Relaxed crystal structures

In2Ge3Sb2 (R-3m), relaxed in r2SCAN+rVV10:
{"group": "R-3m", "cell": {"a": 4.18, "c": 37.51}, "sites": [["In", "6c", 0, 0, 0.2474], ["Ge", "3a", 0, 0, 0], ["Ge", "6c", 0, 0, 0.177], ["Sb", "6c", 0, 0, 0.3773]]}

In2Ge3Sb2 (Imm2), relaxed in r2SCAN+rVV10:
{"group": "Imm2", "cell": {"a": 4.326, "b": 31.064, "c": 6.077}, "sites": [["Ge", "2a", 0, 0, 0.0175], ["Ge", "2b", 0, 0.5, 0.7498], ["Ge", "4d", 0, 0.5589, 0.0308], ["Ge", "4d", 0, 0.0615, 0.7555], ["In", "4d", 0, 0.1298, 1.01], ["Sb", "4d", 0, 0.631, 0.7982], ["In", "4d", 0, 0.7094, 1.0309], ["Sb", "4d", 0, 0.2113, 0.8111]]}

In2Ge3Sb2 (Imm2), relaxed in r2SCAN+rVV10:
{"group": "Imm2", "cell": {"a": 4.335, "b": 4.338, "c": 217.858}, "sites": [["Ge", "2a", 0, 0, 0], ["Ge", "2b", 0, 0.5, 0.5059], ["Ge", "2a", 0, 0, 0.5119], ["Ge", "2b", 0, 0.5, 0.0179], ["Ge", "2a", 0, 0, 0.0239], ["Ge", "2b", 0, 0.5, 0.5299], ["Ge", "2a", 0, 0, 0.5359], ["Ge", "2b", 0, 0.5, 0.042], ["Ge", "2a", 0, 0, 0.048], ["Ge", "2b", 0, 0.5, 0.5541], ["Ge", "2a", 0, 0, 0.5601], ["Ge", "2b", 0, 0.5, 0.0662], ["Ge", "2a", 0, 0, 0.0722], ["Ge", "2b", 0, 0.5, 0.5783], ["Ge", "2a", 0, 0, 0.5843], ["Ge", "2b", 0, 0.5, 0.0904], ["Ge", "2a", 0, 0, 0.0964], ["Ge", "2b", 0, 0.5, 0.6025], ["Ge", "2a", 0, 0, 0.6085], ["Ge", "2b", 0, 0.5, 0.1146], ["Ge", "2a", 0, 0, 0.1206], ["Ge", "2b", 0, 0.5, 0.6267], ["Ge", "2a", 0, 0, 0.6327], ["Ge", "2b", 0, 0.5, 0.1388], ["Ge", "2a", 0, 0, 0.1449], ["Ge", "2b", 0, 0.5, 0.6509], ["Ge", "2a", 0, 0, 0.657], ["Ge", "2b", 0, 0.5, 0.163], ["Ge", "2a", 0, 0, 0.1691], ["Ge", "2b", 0, 0.5, 0.6752], ["In", "2a", 0, 0, 0.6821], ["Sb", "2b", 0, 0.5, 0.1902], ["In", "2a", 0, 0, 0.1982], ["Sb", "2b", 0, 0.5, 0.7062], ["In", "2a", 0, 0, 0.7141], ["Sb", "2b", 0, 0.5, 0.2222], ["In", "2a", 0, 0, 0.2301], ["Sb", "2b", 0, 0.5, 0.7381], ["In", "2a", 0, 0, 0.746], ["Sb", "2b", 0, 0.5, 0.254], ["In", "2a", 0, 0, 0.2619], ["Sb", "2b", 0, 0.5, 0.7699], ["In", "2a", 0, 0, 0.7779], ["Sb", "2b", 0, 0.5, 0.2858], ["In", "2a", 0, 0, 0.2938], ["Sb", "2b", 0, 0.5, 0.8017], ["In", "2a", 0, 0, 0.8097], ["Sb", "2b", 0, 0.5, 0.3176], ["In", "2a", 0, 0, 0.3256], ["Sb", "2b", 0, 0.5, 0.8335], ["In", "2a", 0, 0, 0.8415], ["Sb", "2b", 0, 0.5, 0.3494], ["In", "2a", 0, 0, 0.3574], ["Sb", "2b", 0, 0.5, 0.8654], ["In", "2a", 0, 0, 0.8733], ["Sb", "2b", 0, 0.5, 0.3813], ["In", "2a", 0, 0, 0.3892], ["Sb", "2b", 0, 0.5, 0.8972], ["In", "2a", 0, 0, 0.9051], ["Sb", "2b", 0, 0.5, 0.4131], ["In", "2a", 0, 0, 0.421], ["Sb", "2b", 0, 0.5, 0.929], ["In", "2a", 0, 0, 0.9369], ["Sb", "2b", 0, 0.5, 0.4449], ["In", "2a", 0, 0, 0.4528], ["Sb", "2b", 0, 0.5, 0.9608], ["In", "2a", 0, 0, 0.9688], ["Sb", "2b", 0, 0.5, 0.4768], ["In", "2a", 0, 0, 0.4847], ["Sb", "2b", 0, 0.5, 0.9928]]}

In2Ge3Sb2 (P3), relaxed in r2SCAN+rVV10:
{"group": "P3", "cell": {"a": 7.994, "c": 41.463}, "sites": [["In", "1a", 0, 0, 0.998], ["Ge", "3d", 0.5401, 0.002, 0.0056], ["Ge", "1b", "1/3", "2/3", 0.0241], ["Ge", "3d", 0.796, 0.6627, 0.0236], ["Ge", "1b", "1/3", "2/3", 0.084], ["Ge", "3d", 0.8195, 0.6643, 0.0827], ["Ge", "1c", "2/3", "1/3", 0.1036], ["Ge", "3d", 0.1741, 0.33, 0.1027], ["Ge", "1c", "2/3", "1/3", 0.1626], ["Ge", "3d", 0.1659, 0.3291, 0.1619], ["Ge", "1a", 0, 0, 0.1846], ["Ge", "3d", 0.499, -0.0032, 0.1809], ["Ge", "1a", 0, 0, 0.2454], ["Ge", "3d", 0.5081, -0.001, 0.2396], ["Sb", "1b", "1/3", "2/3", 0.2714], ["Ge", "3d", 0.8171, 0.6568, 0.2611], ["Ge", "3d", 0.7409, 0.5416, 0.3172], ["In", "3d", 0.3338, 0.0126, 0.3736], ["Sb", "3d", 0.6572, -0.0118, 0.3978], ["In", "3d", 0.6616, -0.0074, 0.4657], ["Sb", "1a", 0, 0, 0.4881], ["Sb", "1b", "1/3", "2/3", 0.4909], ["Sb", "1c", "2/3", "1/3", 0.487], ["In", "1a", 0, 0, 0.5559], ["In", "1b", "1/3", "2/3", 0.5584], ["In", "1c", "2/3", "1/3", 0.5551], ["Sb", "3d", 0.334, 0.0029, 0.5794], ["In", "3d", 0.3335, 0.0019, 0.6472], ["Sb", "3d", 0.665, -0.0014, 0.6701], ["In", "3d", 0.6641, -0.0008, 0.738], ["Sb", "1a", 0, 0, 0.7595], ["Sb", "1b", "1/3", "2/3", 0.7618], ["Sb", "1c", "2/3", "1/3", 0.7612], ["In", "1a", 0, 0, 0.827], ["In", "1b", "1/3", "2/3", 0.8299], ["In", "1c", "2/3", "1/3", 0.8292], ["Sb", "3d", 0.3289, 0.0009, 0.8517], ["In", "3d", 0.3359, 0.0038, 0.9197], ["Sb", "3d", 0.6585, -0.0041, 0.9443]]}

In2Ge3Sb2 (Pm), relaxed in r2SCAN+rVV10:
{"group": "Pm", "cell": {"a": 6.77, "b": 4.314, "c": 56.533, "beta": 89.47}, "sites": [["Ge", "1a", 0.995, 0, 0], ["Ge", "1b", 0.5008, 0.5, -0.0024], ["Ge", "1a", 0.3446, 0, 0.0113], ["Ge", "1b", 0.8361, 0.5, 0.014], ["Ge", "1a", 0.3396, 0, 0.0552], ["Ge", "1b", 0.8408, 0.5, 0.057], ["Ge", "1a", 0.6804, 0, 0.0699], ["Ge", "1b", 0.185, 0.5, 0.0697], ["Ge", "1a", 0.6811, 0, 0.1133], ["Ge", "1b", 0.1836, 0.5, 0.1132], ["Ge", "1a", 0.0246, 0, 0.1269], ["Ge", "1b", 0.5253, 0.5, 0.127], ["Ge", "1a", 1.0247, 0, 0.1705], ["Ge", "1b", 0.5247, 0.5, 0.1702], ["Ge", "1a", 0.3688, 0, 0.1839], ["Ge", "1b", 0.8657, 0.5, 0.1843], ["Ge", "1a", 0.3692, 0, 0.2272], ["Ge", "1b", 0.8654, 0.5, 0.2278], ["Ge", "1a", 0.7089, 0, 0.2422], ["Ge", "1b", 0.2105, 0.5, 0.2402], ["Ge", "1a", 0.7094, 0, 0.2861], ["Ge", "1b", 0.2043, 0.5, 0.2832], ["Ge", "1a", 0.0542, 0, 0.2985], ["Ge", "1b", 0.5444, 0.5, 0.2984], ["In", "1a", 0.1815, 0, 0.3424], ["Sb", "1b", 0.4473, 0.5, 0.344], ["In", "1b", 0.6969, 0.5, 0.3834], ["Sb", "1a", 0.9542, 0, 0.3839], ["In", "1a", 0.1906, 0, 0.4245], ["Sb", "1b", 0.4511, 0.5, 0.424], ["In", "1b", 0.6864, 0.5, 0.4648], ["Sb", "1a", 0.9476, 0, 0.4652], ["In", "1a", 0.1834, 0, 0.5059], ["Sb", "1b", 0.4446, 0.5, 0.5057], ["In", "1b", 0.6801, 0.5, 0.5465], ["Sb", "1a", 0.9413, 0, 0.5467], ["In", "1a", 0.1769, 0, 0.5875], ["Sb", "1b", 0.4381, 0.5, 0.5873], ["In", "1b", 0.6737, 0.5, 0.6281], ["Sb", "1a", 0.9349, 0, 0.6283], ["In", "1a", 0.1705, 0, 0.6691], ["Sb", "1b", 0.4317, 0.5, 0.6689], ["In", "1b", 0.6675, 0.5, 0.7097], ["Sb", "1a", 0.9287, 0, 0.7099], ["In", "1a", 0.1642, 0, 0.7508], ["Sb", "1b", 0.4254, 0.5, 0.7505], ["In", "1b", 0.6615, 0.5, 0.7912], ["Sb", "1a", 0.9226, 0, 0.7916], ["In", "1a", 0.1577, 0, 0.8326], ["Sb", "1b", 0.4189, 0.5, 0.8319], ["In", "1b", 0.656, 0.5, 0.8724], ["Sb", "1a", 0.9163, 0, 0.8735], ["In", "1a", 0.1545, 0, 0.9143], ["Sb", "1b", 0.4121, 0.5, 0.9129], ["In", "1b", 0.636, 0.5, 0.9539], ["Sb", "1a", 0.9019, 0, 0.9541]]}

In2Ge3Sb2 (Pm), relaxed in r2SCAN+rVV10:
{"group": "Pm", "cell": {"a": 6.744, "b": 4.315, "c": 70.93, "beta": 87.64}, "sites": [["Ge", "1a", 0.995, 0, 0], ["Ge", "1b", 0.4887, 0.5, 0.0019], ["Ge", "1a", 0.3263, 0, 0.0131], ["Ge", "1b", 0.8358, 0.5, 0.011], ["Ge", "1a", 0.3199, 0, 0.0474], ["Ge", "1b", 0.8191, 0.5, 0.0459], ["Ge", "1a", 0.6615, 0, 0.0575], ["Ge", "1b", 0.1562, 0.5, 0.0577], ["Ge", "1a", 0.6488, 0, 0.0922], ["Ge", "1b", 0.1454, 0.5, 0.0923], ["Ge", "1a", 0.9871, 0, 0.1034], ["Ge", "1b", 0.486, 0.5, 0.1031], ["Ge", "1a", 0.9757, 0, 0.1379], ["Ge", "1b", 0.4742, 0.5, 0.1378], ["Ge", "1a", 0.3145, 0, 0.1491], ["Ge", "1b", 0.8142, 0.5, 0.1486], ["Ge", "1a", 0.3031, 0, 0.1838], ["Ge", "1b", 0.8025, 0.5, 0.183], ["Ge", "1a", 0.6457, 0, 0.1942], ["Ge", "1b", 0.1388, 0.5, 0.1946], ["Ge", "1a", 0.6357, 0, 0.2288], ["Ge", "1b", 0.126, 0.5, 0.2292], ["Ge", "1a", 0.9709, 0, 0.2414], ["Ge", "1b", 0.4697, 0.5, 0.2385], ["Ge", "1a", 0.9574, 0, 0.2767], ["Ge", "1b", 0.4582, 0.5, 0.2725], ["Ge", "1a", 0.3091, 0, 0.2852], ["Ge", "1b", 0.7857, 0.5, 0.2861], ["Ge", "1a", 0.4457, 0, 0.3176], ["Ge", "1b", 0.6494, 0.5, 0.3188], ["In", "1b", 0.9136, 0.5, 0.3449], ["Sb", "1a", 0.1795, 0, 0.3461], ["In", "1a", 0.4109, 0, 0.3787], ["Sb", "1b", 0.6742, 0.5, 0.3788], ["In", "1b", 0.894, 0.5, 0.4116], ["Sb", "1a", 0.1565, 0, 0.4113], ["In", "1a", 0.3804, 0, 0.4439], ["Sb", "1b", 0.6421, 0.5, 0.4442], ["In", "1b", 0.8666, 0.5, 0.4768], ["Sb", "1a", 0.1283, 0, 0.4766], ["In", "1a", 0.3523, 0, 0.5092], ["Sb", "1b", 0.6138, 0.5, 0.5093], ["In", "1b", 0.8382, 0.5, 0.5419], ["Sb", "1a", 0.0997, 0, 0.5418], ["In", "1a", 0.3239, 0, 0.5744], ["Sb", "1b", 0.5854, 0.5, 0.5745], ["In", "1b", 0.8097, 0.5, 0.6071], ["Sb", "1a", 0.0713, 0, 0.6071], ["In", "1a", 0.2956, 0, 0.6397], ["Sb", "1b", 0.557, 0.5, 0.6397], ["In", "1b", 0.7814, 0.5, 0.6723], ["Sb", "1a", 1.0429, 0, 0.6723], ["In", "1a", 0.2674, 0, 0.7048], ["Sb", "1b", 0.5288, 0.5, 0.7049], ["In", "1b", 0.7531, 0.5, 0.7375], ["Sb", "1a", 1.0146, 0, 0.7374], ["In", "1a", 0.2393, 0, 0.77], ["Sb", "1b", 0.5007, 0.5, 0.7702], ["In", "1b", 0.7248, 0.5, 0.8028], ["Sb", "1a", 0.9864, 0, 0.8026], ["In", "1a", 0.2112, 0, 0.8351], ["Sb", "1b", 0.4726, 0.5, 0.8354], ["In", "1b", 0.6963, 0.5, 0.8682], ["Sb", "1a", 0.958, 0, 0.8676], ["In", "1a", 0.1839, 0, 0.9], ["Sb", "1b", 0.4442, 0.5, 0.9008], ["In", "1b", 0.6712, 0.5, 0.9334], ["Sb", "1a", 0.9295, 0, 0.9323], ["In", "1a", 0.1421, 0, 0.9651], ["Sb", "1b", 0.4085, 0.5, 0.9653]]}

In2Ge3Sb2 (Imm2), relaxed in r2SCAN+rVV10:
{"group": "Imm2", "cell": {"a": 4.3, "b": 30.672, "c": 6.226}, "sites": [["Ge", "2a", 0, 0, 0.0175], ["Ge", "2b", 0, 0.5, 0.7324], ["In", "4d", 0, 0.5713, 0.9657], ["Sb", "4d", 0, 0.0695, 0.7563], ["Ge", "4d", 0, 0.1393, 0.0134], ["Ge", "4d", 0, 0.6416, 0.7255], ["In", "4d", 0, 0.71, 0.9757], ["Sb", "4d", 0, 0.2088, 0.7609]]}

In2Ge3Sb2 (Pm), relaxed in r2SCAN+rVV10:
{"group": "Pm", "cell": {"a": 6.817, "b": 4.316, "c": 70.136, "beta": 91.51}, "sites": [["Ge", "1a", 0.995, 0, 0], ["Ge", "1b", 0.4891, 0.5, 0.0019], ["Ge", "1a", 0.3339, 0, 0.0132], ["Ge", "1b", 0.8414, 0.5, 0.0109], ["Ge", "1a", 0.3513, 0, 0.0479], ["Ge", "1b", 0.8494, 0.5, 0.0463], ["Ge", "1a", 0.6987, 0, 0.0579], ["Ge", "1b", 0.1934, 0.5, 0.0582], ["Ge", "1a", 0.7104, 0, 0.093], ["Ge", "1b", 0.2069, 0.5, 0.0932], ["Ge", "1a", 0.0544, 0, 0.1043], ["Ge", "1b", 0.5542, 0.5, 0.1038], ["Ge", "1a", 0.0671, 0, 0.1392], ["Ge", "1b", 0.567, 0.5, 0.1389], ["Ge", "1a", 0.4133, 0, 0.15], ["Ge", "1b", 0.9122, 0.5, 0.1501], ["Ge", "1a", 0.4259, 0, 0.1851], ["Ge", "1b", 0.9252, 0.5, 0.1851], ["Ge", "1a", 0.7715, 0, 0.1961], ["Ge", "1b", 0.2709, 0.5, 0.196], ["Ge", "1a", 0.785, 0, 0.2311], ["Ge", "1b", 0.2837, 0.5, 0.2311], ["Ge", "1a", 0.1305, 0, 0.2422], ["Ge", "1b", 0.6295, 0.5, 0.2419], ["Ge", "1a", 0.139, 0, 0.2773], ["Ge", "1b", 0.6453, 0.5, 0.2768], ["Ge", "1a", 0.4881, 0, 0.2873], ["Ge", "1b", 0.9881, 0.5, 0.2886], ["Sb", "1a", 0.5104, 0, 0.325], ["Ge", "1b", 0.9991, 0.5, 0.3232], ["Ge", "1a", 0.8714, 0, 0.336], ["In", "1b", 0.3352, 0.5, 0.3409], ["In", "1a", 0.9588, 0, 0.3735], ["Sb", "1b", 0.2191, 0.5, 0.3783], ["In", "1b", 0.4829, 0.5, 0.4094], ["Sb", "1a", 0.7379, 0, 0.407], ["In", "1a", 0.9863, 0, 0.4399], ["Sb", "1b", 0.2463, 0.5, 0.4415], ["In", "1b", 0.4966, 0.5, 0.474], ["Sb", "1a", 0.7566, 0, 0.473], ["In", "1a", 1.004, 0, 0.5059], ["Sb", "1b", 0.2646, 0.5, 0.5066], ["In", "1b", 0.5138, 0.5, 0.5393], ["Sb", "1a", 0.774, 0, 0.5389], ["In", "1a", 1.0221, 0, 0.5717], ["Sb", "1b", 0.2825, 0.5, 0.572], ["In", "1b", 0.5313, 0.5, 0.6048], ["Sb", "1a", 0.7916, 0, 0.6046], ["In", "1a", 1.04, 0, 0.6374], ["Sb", "1b", 0.3004, 0.5, 0.6375], ["In", "1b", 0.549, 0.5, 0.6703], ["Sb", "1a", 0.8093, 0, 0.6702], ["In", "1a", 0.0579, 0, 0.703], ["Sb", "1b", 0.3183, 0.5, 0.7031], ["In", "1b", 0.5668, 0.5, 0.7359], ["Sb", "1a", 0.8271, 0, 0.7358], ["In", "1a", 0.0758, 0, 0.7685], ["Sb", "1b", 0.3362, 0.5, 0.7687], ["In", "1b", 0.5845, 0.5, 0.8016], ["Sb", "1a", 0.8448, 0, 0.8013], ["In", "1a", 0.0937, 0, 0.834], ["Sb", "1b", 0.3541, 0.5, 0.8344], ["In", "1b", 0.6021, 0.5, 0.8673], ["Sb", "1a", 0.8623, 0, 0.8667], ["In", "1a", 0.1124, 0, 0.8993], ["Sb", "1b", 0.3721, 0.5, 0.9002], ["In", "1b", 0.6234, 0.5, 0.9329], ["Sb", "1a", 0.8795, 0, 0.9318], ["In", "1a", 0.1169, 0, 0.9647], ["Sb", "1b", 0.3815, 0.5, 0.9649]]}

In2Ge3Sb2 (P3), relaxed in r2SCAN+rVV10:
{"group": "P3", "cell": {"a": 8.081, "c": 28.847}, "sites": [["Ge", "1b", "1/3", "2/3", 0], ["Ge", "3d", 0.8169, 0.6652, -0.0095], ["Ge", "1c", "2/3", "1/3", 0.0196], ["Ge", "3d", 0.1732, 0.3253, 0.0218], ["Ge", "1c", "2/3", "1/3", 0.1049], ["Ge", "3d", 0.1693, 0.3296, 0.107], ["Ge", "1a", 0, 0, 0.1374], ["Ge", "3d", 0.4979, 0.0008, 0.1333], ["Ge", "1a", 0, 0, 0.2229], ["Ge", "3d", 0.5028, 0.0026, 0.2183], ["Ge", "1b", "1/3", "2/3", 0.2451], ["Ge", "3d", 0.3363, 0.1647, 0.2483], ["Sb", "1b", "1/3", "2/3", 0.336], ["Sb", "3d", 0.4069, 0.1848, 0.3385], ["In", "3d", 0.174, 0.3087, 0.3769], ["Sb", "3d", 0.3153, 0.3355, 0.469], ["In", "1a", 0, 0, 0.506], ["In", "1b", "1/3", "2/3", 0.5077], ["In", "1c", "2/3", "1/3", 0.4883], ["Sb", "1a", 0, 0, 0.6029], ["Sb", "1b", "1/3", "2/3", 0.6049], ["Sb", "1c", "2/3", "1/3", 0.5904], ["In", "3d", 0.3425, 0.0114, 0.6303], ["Sb", "3d", 0.337, 0.0107, 0.7287], ["In", "3d", 1.0128, 0.6693, 0.7594], ["Sb", "3d", 1.0313, 0.6688, 0.8581], ["In", "1b", "1/3", "2/3", 0.9094], ["In", "3d", 0.7199, 0.6645, 0.8998]]}

In2Ge3Sb2 (Pm), no spin, relaxed in r2SCAN+rVV10:
{"group": "Pm", "cell": {"a": 6.777, "b": 4.312, "c": 28.364, "beta": 89.57}, "sites": [["Ge", "1a", 0.995, 0, 0.002], ["Ge", "1b", 0.5009, 0.5, 0.9952], ["Ge", "1a", 0.3468, 0, 0.0228], ["Ge", "1b", 0.8329, 0.5, 0.0295], ["Ge", "1a", 0.3436, 0, 0.11], ["Ge", "1b", 0.8399, 0.5, 0.1154], ["Ge", "1a", 0.6804, 0, 0.1426], ["Ge", "1b", 0.1875, 0.5, 0.1374], ["Ge", "1a", 0.6833, 0, 0.23], ["Ge", "1b", 0.182, 0.5, 0.2232], ["Ge", "1a", 0.03, 0, 0.2534], ["Ge", "1b", 0.5197, 0.5, 0.2547], ["In", "1a", 0.1543, 0, 0.3414], ["Sb", "1b", 0.4197, 0.5, 0.3452], ["In", "1b", 0.6714, 0.5, 0.4233], ["Sb", "1a", 0.9283, 0, 0.4243], ["In", "1a", 0.1651, 0, 0.5053], ["Sb", "1b", 0.4254, 0.5, 0.5038], ["In", "1b", 0.6622, 0.5, 0.5849], ["Sb", "1a", 0.9232, 0, 0.5865], ["In", "1a", 0.1591, 0, 0.668], ["Sb", "1b", 0.4202, 0.5, 0.666], ["In", "1b", 0.6585, 0.5, 0.7466], ["Sb", "1a", 0.9184, 0, 0.7495], ["In", "1a", 0.1577, 0, 0.8308], ["Sb", "1b", 0.4148, 0.5, 0.8271], ["In", "1b", 0.6403, 0.5, 0.9086], ["Sb", "1a", 0.9055, 0, 0.9101]]}

In2Ge3Sb2 (Pc), relaxed in r2SCAN+rVV10:
{"group": "Pc", "cell": {"a": 28.848, "b": 7.905, "c": 7.201, "beta": 90.44}, "sites": [["Ge", "2a", 0.997, 0.8564, 0.94], ["Ge", "2a", -0.0001, 0.365, 0.9424], ["Ge", "2a", 0.0235, 0.8841, 0.2703], ["Ge", "2a", 0.0293, 0.386, 0.2701], ["Ge", "2a", 0.1099, 0.8769, 0.2699], ["Ge", "2a", 0.1133, 0.3752, 0.2755], ["Ge", "2a", 0.138, 0.8758, 0.5999], ["Ge", "2a", 0.1406, 0.3774, 0.6047], ["Ge", "2a", 0.2224, 0.8885, 0.5942], ["Ge", "2a", 0.2263, 0.383, 0.599], ["Ge", "2a", 0.2514, 0.862, 0.9209], ["Ge", "2a", 0.2536, 0.3575, 0.9289], ["In", "2a", 0.3389, 0.8828, 0.0185], ["Sb", "2a", 0.3407, 0.7714, 0.3973], ["In", "2a", 0.4231, 0.3798, 0.0263], ["Sb", "2a", 0.4206, 0.2866, 0.4003], ["In", "2a", 0.5037, 0.8623, 0.0239], ["Sb", "2a", 0.5024, 0.8006, 0.4049], ["In", "2a", 0.5848, 0.3563, 0.0243], ["Sb", "2a", 0.5846, 0.3061, 0.407], ["In", "2a", 0.6662, 0.8563, 0.0269], ["Sb", "2a", 0.6665, 0.8061, 0.4096], ["In", "2a", 0.7474, 0.3621, 0.0317], ["Sb", "2a", 0.7487, 0.3006, 0.4128], ["In", "2a", 0.8278, 0.8802, 0.0396], ["Sb", "2a", 0.8306, 0.7862, 0.4134], ["In", "2a", 0.9124, 0.3836, 0.0359], ["Sb", "2a", 0.9099, 0.2709, 0.4132]]}

In2Ge3Sb2 (Pc), relaxed in r2SCAN+rVV10:
{"group": "Pc", "cell": {"a": 28.489, "b": 7.967, "c": 7.237, "beta": 90.33}, "sites": [["Ge", "2a", 0.997, 0.8661, 0.94], ["Ge", "2a", 1.003, 0.3678, 0.9431], ["Ge", "2a", 0.0257, 0.883, 0.2676], ["Ge", "2a", 0.0307, 0.3771, 0.2743], ["Ge", "2a", 0.1128, 0.8753, 0.2729], ["Ge", "2a", 0.116, 0.3765, 0.2752], ["Ge", "2a", 0.141, 0.8763, 0.6035], ["Ge", "2a", 0.1432, 0.3757, 0.6045], ["Ge", "2a", 0.227, 0.8787, 0.5965], ["Ge", "2a", 0.2296, 0.3831, 0.6067], ["Ge", "2a", 0.2539, 0.8649, 0.9294], ["Ge", "2a", 0.2593, 0.3672, 0.9331], ["Sb", "2a", 0.3446, 0.8877, 0.0101], ["In", "2a", 0.3436, 0.7703, 0.3821], ["Sb", "2a", 0.4285, 0.3664, -0.0061], ["In", "2a", 0.4208, 0.3006, 0.3695], ["Sb", "2a", 0.5044, 0.8524, -0.0092], ["In", "2a", 0.5075, 0.8134, 0.3722], ["Sb", "2a", 0.5891, 0.3494, -0.0081], ["In", "2a", 0.5856, 0.3156, 0.3738], ["Sb", "2a", 0.6674, 0.8497, -0.0063], ["In", "2a", 0.671, 0.8153, 0.3757], ["Sb", "2a", 0.7523, 0.353, -0.0036], ["In", "2a", 0.749, 0.3128, 0.3776], ["Sb", "2a", 0.8279, 0.8686, 0.0029], ["In", "2a", 0.8361, 0.7982, 0.3779], ["Sb", "2a", 0.9122, 0.3895, 0.0235], ["In", "2a", 0.9123, 0.2689, 0.3932]]}

In2Ge3Sb2 (Pc), relaxed in HSE06+D3:
{"group": "Pc", "cell": {"a": 28.169, "b": 7.89, "c": 7.157, "beta": 90.31}, "sites": [["Ge", "2a", 0.997, 0.8668, 0.94], ["Ge", "2a", 0.0031, 0.3684, 0.9423], ["Ge", "2a", 0.0262, 0.883, 0.2671], ["Ge", "2a", 0.0312, 0.3765, 0.2736], ["Ge", "2a", 0.1138, 0.8751, 0.2731], ["Ge", "2a", 0.1171, 0.3765, 0.2754], ["Ge", "2a", 0.1422, 0.8762, 0.6032], ["Ge", "2a", 0.1445, 0.3755, 0.6042], ["Ge", "2a", 0.2287, 0.8787, 0.5948], ["Ge", "2a", 0.2314, 0.383, 0.6061], ["Ge", "2a", 0.2559, 0.8649, 0.9272], ["Ge", "2a", 0.2615, 0.368, 0.9325], ["Sb", "2a", 0.3466, 0.889, 0.0107], ["In", "2a", 0.346, 0.7689, 0.3826], ["Sb", "2a", 0.4307, 0.3695, 0.9934], ["In", "2a", 0.4222, 0.2981, 0.368], ["Sb", "2a", 0.5056, 0.8548, 0.9892], ["In", "2a", 0.5093, 0.8114, 0.3706], ["Sb", "2a", 0.5907, 0.3518, 0.9904], ["In", "2a", 0.5866, 0.3135, 0.3723], ["Sb", "2a", 0.6681, 0.8521, 0.9923], ["In", "2a", 0.6724, 0.8132, 0.3743], ["Sb", "2a", 0.7532, 0.3556, 0.9952], ["In", "2a", 0.7495, 0.3106, 0.3762], ["Sb", "2a", 0.8278, 0.8716, 0.0032], ["In", "2a", 0.8369, 0.7959, 0.3769], ["Sb", "2a", 0.9124, 0.3907, 0.0248], ["In", "2a", 0.9121, 0.2677, 0.3942]]}

In2Ge3Sb2 (Pm), relaxed in HSE06+D3:
{"group": "Pm", "cell": {"a": 6.717, "b": 4.269, "c": 28.022, "beta": 89.58}, "sites": [["Ge", "1a", 0.995, 0, 0.002], ["Ge", "1b", 0.5003, 0.5, 0.9945], ["Ge", "1a", 0.3475, 0, 0.0226], ["Ge", "1b", 0.8323, 0.5, 0.0297], ["Ge", "1a", 0.3447, 0, 0.1102], ["Ge", "1b", 0.8402, 0.5, 0.1161], ["Ge", "1a", 0.681, 0, 0.1434], ["Ge", "1b", 0.1888, 0.5, 0.1378], ["Ge", "1a", 0.684, 0, 0.2314], ["Ge", "1b", 0.1833, 0.5, 0.2241], ["Ge", "1a", 0.0314, 0, 0.2545], ["Ge", "1b", 0.5209, 0.5, 0.2562], ["In", "1a", 0.1539, 0, 0.3428], ["Sb", "1b", 0.4193, 0.5, 0.3466], ["In", "1b", 0.6718, 0.5, 0.4244], ["Sb", "1a", 0.928, 0, 0.4255], ["In", "1a", 0.1658, 0, 0.5064], ["Sb", "1b", 0.4253, 0.5, 0.5047], ["In", "1b", 0.663, 0.5, 0.5855], ["Sb", "1a", 0.9231, 0, 0.5873], ["In", "1a", 0.1597, 0, 0.6687], ["Sb", "1b", 0.4199, 0.5, 0.6663], ["In", "1b", 0.6594, 0.5, 0.7466], ["Sb", "1a", 0.9184, 0, 0.75], ["In", "1a", 0.1582, 0, 0.831], ["Sb", "1b", 0.4142, 0.5, 0.8268], ["In", "1b", 0.6409, 0.5, 0.9079], ["Sb", "1a", 0.9057, 0, 0.9101]]}

In2Ge3Sb2 (Pmn21), relaxed in r2SCAN+rVV10:
{"group": "Pmn2_1", "cell": {"a": 4.314, "b": 28.854, "c": 6.661}, "sites": [["In", "2a", 0, 0.0399, 0], ["In", "2a", 0, 0.2004, 0.0026], ["In", "2a", 0, 0.713, 0.9896], ["In", "2a", 0, 0.8784, -0.0013], ["Ge", "2a", 0, 0.3497, 0.0101], ["Ge", "2a", 0, 0.4274, 0.86], ["Ge", "2a", 0, 0.4659, 0.1902], ["Ge", "2a", 0, 0.5517, 0.1894], ["Ge", "2a", 0, 0.5671, 0.8292], ["Ge", "2a", 0, 0.6484, 0.7121], ["Sb", "2a", 0, 0.1204, 0.7625], ["Sb", "2a", 0, 0.2802, 0.7553], ["Sb", "2a", 0, 0.7971, 0.767], ["Sb", "2a", 0, 0.9594, 0.7633]]}
